Relaxed surfaces of Eu2H2S (P-3m1)

Miller indices refer to the conventional cell with roughly a = 4.1 Å, c = 6.6 Å. A slab's termination, or an adsorbate's site, needn't be the most stable one. Unless it was free, the lattice is the bulk crystal's, which may come from another functional.

A (0001) slab (4 Eu, 4 H and 2 S atoms, net moment 28 μB), relaxed in r2SCAN:
10
Lattice="4.0593 0 0 -2.0296 3.5154 0 0 0 27.0963" pbc="T T F"
H 0 2.344 7.657
Eu 2.03 1.172 8.507
S 0 0 10.214
Eu 0 2.344 11.986
H 2.03 1.172 12.718
H 0 2.344 14.379
Eu 2.03 1.172 15.11
S 0 0 16.882
Eu 0 2.344 18.59
H 2.03 1.172 19.44

A (01-11) slab (8 Eu, 8 H and 4 S atoms, net moment 56 μB), relaxed in r2SCAN:
20
Lattice="4.0593 0 0 -2.0296 7.5072 0 0 0 26.5773" pbc="T T F"
H 2.03 4.191 7.778
Eu 0 5.437 8.459
S 0 0.018 8.57
Eu 2.03 2.057 8.912
H 0 3.303 9.549
H 0 5.83 10.805
Eu 2.03 7.067 11.508
S 2.03 1.651 11.733
Eu 0 3.735 11.974
H 2.03 4.95 12.635
H 2.03 7.496 13.943
Eu 2.03 1.204 14.603
S 0 3.288 14.845
Eu 2.03 5.378 15.07
H 0 6.615 15.772
H 2.03 1.635 17.029
Eu 0 2.882 17.666
S 2.03 4.921 18.007
Eu 0 7.009 18.118
H 0 0.748 18.8

A (02-21) slab (12 Eu, 12 H and 6 S atoms, net moment 84 μB), relaxed in r2SCAN:
30
Lattice="4.0593 0 0 -2.0296 13.7243 0 0 0 25.3334" pbc="T T F"
Eu 0.006 5.462 8.082
S 2.036 7.42 8.317
H 0.007 11.569 8.502
H 2.036 4.26 8.969
Eu 0.006 9.296 9.227
Eu 2.036 12.616 9.489
S 2.036 0.867 10.042
H 2.036 10.307 10.097
H 0.006 5.249 10.353
Eu 0.007 2.845 10.739
Eu 2.036 6.185 11.131
H 2.036 3.891 11.786
S 0.006 8.182 11.869
H 2.037 12.475 11.864
Eu 2.036 10.172 12.552
Eu 0.007 13.538 12.769
S 0.007 1.804 13.452
H 2.036 6.096 13.535
H 0.007 11.235 13.457
Eu 2.037 3.801 14.19
Eu 0.007 7.141 14.582
H 0.007 4.737 14.968
H 0.007 13.404 15.224
S 2.036 9.119 15.279
Eu 0.007 11.094 15.832
Eu 0.007 0.69 16.094
H 2.037 5.726 16.352
H 2.037 12.141 16.819
S 2.037 2.567 17.004
Eu 0.007 4.524 17.239

A (01-12) slab (10 Eu, 10 H and 5 S atoms, net moment 70 μB), relaxed in r2SCAN:
25
Lattice="4.0593 0 0 0 9.6661 0 0 0 26.0216" pbc="T T F"
Eu 2.03 2.019 7.888
H 0 3.382 7.94
S 0 0.016 8.128
H 0 6.401 8.511
Eu 2.03 7.673 8.703
Eu 0 4.634 10.107
H 2.03 5.975 10.378
S 2.03 2.577 10.612
H 2.03 8.79 10.791
Eu 0 0.508 11.091
Eu 2.03 7.153 12.551
H 0 8.514 12.802
S 0 5.114 13.011
H 0 1.714 13.22
Eu 2.03 3.075 13.471
Eu 0 0.055 14.93
H 2.03 1.438 15.231
S 2.03 7.651 15.41
H 2.03 4.254 15.644
Eu 0 5.594 15.915
Eu 2.03 2.555 17.319
H 0 3.827 17.511
S 0 0.546 17.893
H 0 6.846 18.082
Eu 2.03 8.209 18.133

A (01-13) slab (12 Eu, 12 H and 6 S atoms, net moment 84 μB), relaxed in r2SCAN:
30
Lattice="4.0593 0 0 -2.0296 12.4589 0 0 0 26.5577" pbc="T T F"
H 0 3.389 7.675
Eu 2.03 1.952 7.92
S 0 0.04 8.532
H 2.03 9.325 9.535
Eu 0 10.616 9.482
H 2.03 6.239 9.586
Eu 0 4.909 9.671
S 2.03 2.991 10.504
H 0 12.106 11.318
Eu 0 1.053 11.36
Eu 2.03 7.88 11.452
H 0 9.26 11.451
S 0 5.973 12.35
H 0 2.667 13.205
Eu 2.03 4.051 13.212
Eu 0 10.828 13.345
H 2.03 12.212 13.352
S 2.03 8.906 14.207
H 2.03 5.619 15.107
Eu 0 6.998 15.106
Eu 0 1.367 15.198
H 2.03 2.773 15.24
S 0 11.888 16.054
Eu 2.03 9.97 16.887
H 0 5.554 17.023
H 0 8.64 16.972
Eu 2.03 4.263 17.076
S 0 2.38 18.026
Eu 2.03 0.468 18.638
H 2.03 11.49 18.883

A (10-10) slab (6 Eu, 6 H and 3 S atoms, net moment 42 μB), relaxed in r2SCAN:
15
Lattice="4.0593 0 0 0 6.6332 0 0 0 24.8345" pbc="T T F"
Eu 0.274 4.835 8.115
S 2.303 0.009 8.849
H 2.303 3.447 8.798
Eu 0.274 1.736 10.092
H 0.274 4.124 10.297
Eu 2.303 4.853 11.247
H 2.303 2.451 11.34
S 0.274 6.616 12.438
H 2.303 4.147 13.537
Eu 2.303 1.746 13.63
H 0.274 2.475 14.579
Eu 0.274 4.862 14.785
S 2.303 6.589 16.028
H 2.303 3.151 16.078
Eu 0.274 1.763 16.762
